Relaxed surfaces of AgNaInScO4 (P21/m)

Miller indices refer to the conventional cell with roughly a = 5.6 Å, b = 3.2 Å, c = 11.7 Å, beta = 89.7°. A slab's termination, or an adsorbate's site, needn't be the most stable one. Unless it was free, the lattice is the bulk crystal's, which may come from another functional.

A (101) slab (6 Ag, 6 In, 6 Na, 24 O and 6 Sc atoms), relaxed in r2SCAN:
48
Lattice="3.2171 0 0 0 12.9497 0 0 0 29.239" pbc="T T F"
O 2.413 1.327 7.601
Sc 0.804 2.479 8.009
O 2.413 3.982 8.177
Na 0.804 5.804 8.198
Ag 2.413 12.375 8.414
O 2.413 7.616 8.485
In 0.804 8.93 8.859
O 2.413 10.383 9.113
O 0.804 2.462 10.052
In 2.413 3.887 10.359
O 0.804 5.31 10.758
Ag 0.804 0.558 10.871
Na 2.413 7.044 10.879
O 0.804 8.885 11.043
Sc 2.413 10.277 11.296
O 0.804 11.587 11.641
O 2.413 3.714 12.545
Sc 0.804 5.022 12.902
O 2.413 6.423 13.206
Ag 2.413 1.803 13.36
Na 0.804 8.241 13.364
O 2.413 10.026 13.447
In 0.804 11.47 13.826
O 2.413 12.855 14.219
O 0.804 4.856 15.02
In 2.413 6.241 15.413
O 0.804 7.685 15.792
Ag 0.804 2.958 15.879
Na 2.413 9.47 15.875
O 0.804 11.288 16.033
Sc 2.413 12.689 16.337
O 0.804 1.047 16.694
O 2.413 6.124 17.598
Sc 0.804 7.433 17.943
O 2.413 8.826 18.196
Ag 2.413 4.203 18.368
Na 0.804 10.666 18.36
O 2.413 12.401 18.481
In 0.804 0.874 18.88
O 2.413 2.299 19.187
O 0.804 7.328 20.126
In 2.413 8.781 20.38
Ag 0.804 5.335 20.825
O 0.804 10.095 20.754
Na 2.413 11.907 21.041
O 0.804 0.779 21.062
Sc 2.413 2.282 21.23
O 0.804 3.434 21.638

A (101) slab (6 Ag, 6 In, 6 Na, 24 O and 6 Sc atoms), relaxed in r2SCAN:
48
Lattice="3.2171 0 0 0 12.9497 0 0 0 29.358" pbc="T T F"
O 0.804 0.094 7.529
In 2.413 1.325 8.011
O 0.804 2.829 8.296
Na 2.413 4.654 8.32
Ag 0.804 11.17 8.451
O 0.804 6.514 8.621
Sc 2.413 7.737 8.965
O 0.804 9.184 9.138
O 2.413 1.324 10.174
Sc 0.804 2.652 10.438
O 2.413 4.043 10.739
Na 0.804 5.812 10.937
O 2.413 7.621 11.019
Ag 2.413 12.359 10.958
In 0.804 9.107 11.335
O 2.413 10.447 11.77
O 0.804 2.474 12.565
In 2.413 3.842 12.961
O 0.804 5.303 13.326
Ag 0.804 0.573 13.418
Na 2.413 7.084 13.424
O 0.804 8.893 13.57
Sc 2.413 10.278 13.892
O 0.804 11.605 14.223
O 2.413 3.725 15.135
Sc 0.804 5.052 15.466
O 2.413 6.437 15.788
Ag 2.413 1.807 15.94
Na 0.804 8.246 15.934
O 2.413 10.027 16.032
In 0.804 11.488 16.397
O 2.413 12.856 16.793
O 0.804 4.883 17.588
In 2.413 6.223 18.023
O 0.804 7.709 18.339
Ag 0.804 2.971 18.4
Na 2.413 9.518 18.421
O 0.804 11.287 18.619
Sc 2.413 12.678 18.92
O 0.804 1.057 19.184
O 2.413 6.146 20.22
Sc 0.804 7.593 20.393
O 2.413 8.816 20.737
Ag 2.413 4.16 20.907
Na 0.804 10.676 21.038
O 2.413 12.501 21.062
In 0.804 1.056 21.347
O 2.413 2.287 21.829

A (203) slab (10 Ag, 10 In, 10 Na, 40 O and 10 Sc atoms), relaxed in r2SCAN:
80
Lattice="3.2171 0 0 0 28.7264 0 0 0 26.6292" pbc="T T F"
Na 0.804 2.274 7.506
O 2.413 4 7.528
In 0.804 5.415 7.626
O 2.413 6.812 7.677
O 2.413 26.447 7.717
O 2.413 0.421 7.834
Sc 0.804 27.669 7.922
Ag 2.413 24.727 8.842
Ag 0.804 10.634 9.37
Sc 2.413 7.182 9.67
O 0.804 5.79 9.844
Na 0.804 18.259 9.789
O 2.413 20.056 9.752
Na 2.413 3.966 9.942
O 0.804 8.587 9.865
O 2.413 13.741 9.908
In 0.804 21.422 9.886
O 2.413 22.889 9.887
O 0.804 27.996 9.941
In 2.413 0.746 9.988
O 2.413 16.441 10.082
O 0.804 2.191 10.164
Sc 0.804 14.975 10.166
Ag 2.413 12.081 11.121
Ag 0.804 26.269 11.069
O 2.413 7.36 11.99
In 0.804 8.784 12.047
O 0.804 21.757 12.043
Sc 2.413 23.18 12.038
O 2.413 0.923 12.179
Na 0.804 5.583 12.174
O 2.413 10.308 12.18
O 0.804 15.271 12.176
Na 2.413 19.926 12.212
O 0.804 24.517 12.184
Sc 0.804 2.309 12.304
In 2.413 16.735 12.27
O 2.413 3.689 12.375
O 0.804 18.191 12.407
Ag 2.413 27.911 13.258
Ag 0.804 13.564 13.371
O 2.413 23.284 14.222
O 0.804 9.06 14.254
Sc 2.413 10.44 14.325
O 0.804 2.44 14.449
O 0.804 11.826 14.45
O 2.413 16.958 14.445
Na 0.804 21.549 14.417
In 0.804 24.74 14.359
Na 2.413 7.165 14.455
O 2.413 26.204 14.453
In 2.413 3.965 14.582
O 0.804 5.388 14.639
Sc 0.804 18.295 14.591
O 2.413 19.717 14.587
Ag 0.804 0.668 15.509
Ag 2.413 15.206 15.56
O 2.413 10.557 16.465
O 0.804 25.034 16.548
Sc 2.413 26.5 16.463
In 0.804 12.002 16.642
Na 0.804 8.782 16.688
O 2.413 13.479 16.688
O 0.804 18.586 16.742
In 2.413 20.053 16.743
O 0.804 27.734 16.722
O 2.413 4.162 16.765
O 2.413 6.959 16.785
Na 2.413 23.216 16.841
O 0.804 21.419 16.877
Sc 0.804 5.567 16.959
Ag 2.413 2.114 17.26
Ag 0.804 16.747 17.788
Sc 2.413 13.805 18.707
O 0.804 12.327 18.795
O 0.804 15.028 18.912
O 0.804 5.937 18.953
In 2.413 7.333 19.004
O 0.804 8.749 19.101
Na 2.413 10.475 19.123

A (102) slab (12 Ag, 12 In, 12 Na, 48 O and 12 Sc atoms), relaxed in r2SCAN with the first 36 atoms held:
96
Lattice="6.4341 0 0 0 16.1391 0 0 0 27.0527" pbc="T T F"
Na 0.804 1.338 11.506
Na 4.021 1.338 11.506
Ag 0.804 9.402 11.498
Ag 4.021 9.402 11.498
O 2.413 15.669 11.887
O 5.63 15.669 11.887
Sc 0.804 14.249 12.028
Sc 4.021 14.249 12.028
O 2.413 12.882 12.111
O 5.63 12.882 12.111
O 0.804 7.881 12.917
O 4.021 7.881 12.917
Sc 2.413 6.514 13
Sc 5.63 6.514 13
O 0.804 5.094 13.141
O 4.021 5.094 13.141
Na 2.413 3.285 13.522
Na 5.63 3.285 13.522
Ag 2.413 11.361 13.53
Ag 5.63 11.361 13.53
In 2.413 0.036 14.05
In 5.63 0.036 14.05
O 0.804 1.531 13.954
O 4.021 1.531 13.954
O 0.804 14.735 14.094
O 4.021 14.735 14.094
In 0.804 8.426 15.026
In 4.021 8.426 15.026
O 2.413 9.867 14.982
O 5.63 9.867 14.982
O 2.413 6.931 15.122
O 5.63 6.931 15.122
Ag 0.804 13.24 15.547
Ag 4.021 13.24 15.547
Na 0.804 5.177 15.554
Na 4.021 5.177 15.554
Na 4.021 13.225 7.379
O 2.473 11.695 7.878
O 5.57 11.695 7.878
Ag 4.021 6.007 8.094
O 2.38 9.033 8.078
O 5.663 9.033 8.078
Sc 0.804 10.369 8.107
Sc 4.021 10.233 8.225
O 4.021 4 8.827
O 0.804 3.943 8.869
O 0.804 1.268 9.148
O 4.021 1.304 9.118
Sc 2.382 2.609 9.094
Sc 5.66 2.609 9.094
Ag 2.339 7.607 9.537
Ag 5.704 7.607 9.537
Na 2.391 15.668 9.483
Na 5.652 15.668 9.483
O 4.021 13.872 9.817
O 0.804 13.875 9.935
In 2.397 12.396 9.952
In 5.645 12.396 9.952
O 0.804 10.923 10.078
O 4.021 10.943 10.137
In 0.804 4.618 10.896
O 2.416 6.051 10.922
O 5.626 6.051 10.922
In 4.021 4.587 10.968
O 2.421 3.097 11.113
O 5.621 3.097 11.113
O 2.396 3.353 15.891
O 5.647 3.353 15.891
Sc 0.804 1.975 16.062
O 2.413 0.564 16.181
O 5.629 0.564 16.181
Sc 4.021 1.949 16.152
O 0.804 11.676 16.88
O 4.021 11.695 16.932
Sc 2.432 10.32 17.082
Sc 5.611 10.32 17.082
O 4.021 8.909 17.17
O 0.804 8.904 17.292
Ag 2.503 15.107 17.508
Ag 5.539 15.107 17.508
Na 2.441 7.075 17.574
Na 5.601 7.075 17.574
O 4.021 5.384 17.946
In 2.43 3.956 18.01
In 5.613 3.956 18.01
O 0.804 5.336 17.98
O 0.804 2.527 18.198
O 4.021 2.556 18.152
In 0.804 12.454 18.887
Ag 0.804 0.519 18.965
In 4.021 12.323 19.002
O 2.364 10.94 19.146
O 5.679 10.94 19.146
O 2.445 13.742 19.059
O 5.598 13.742 19.059
Na 0.804 9.437 19.673
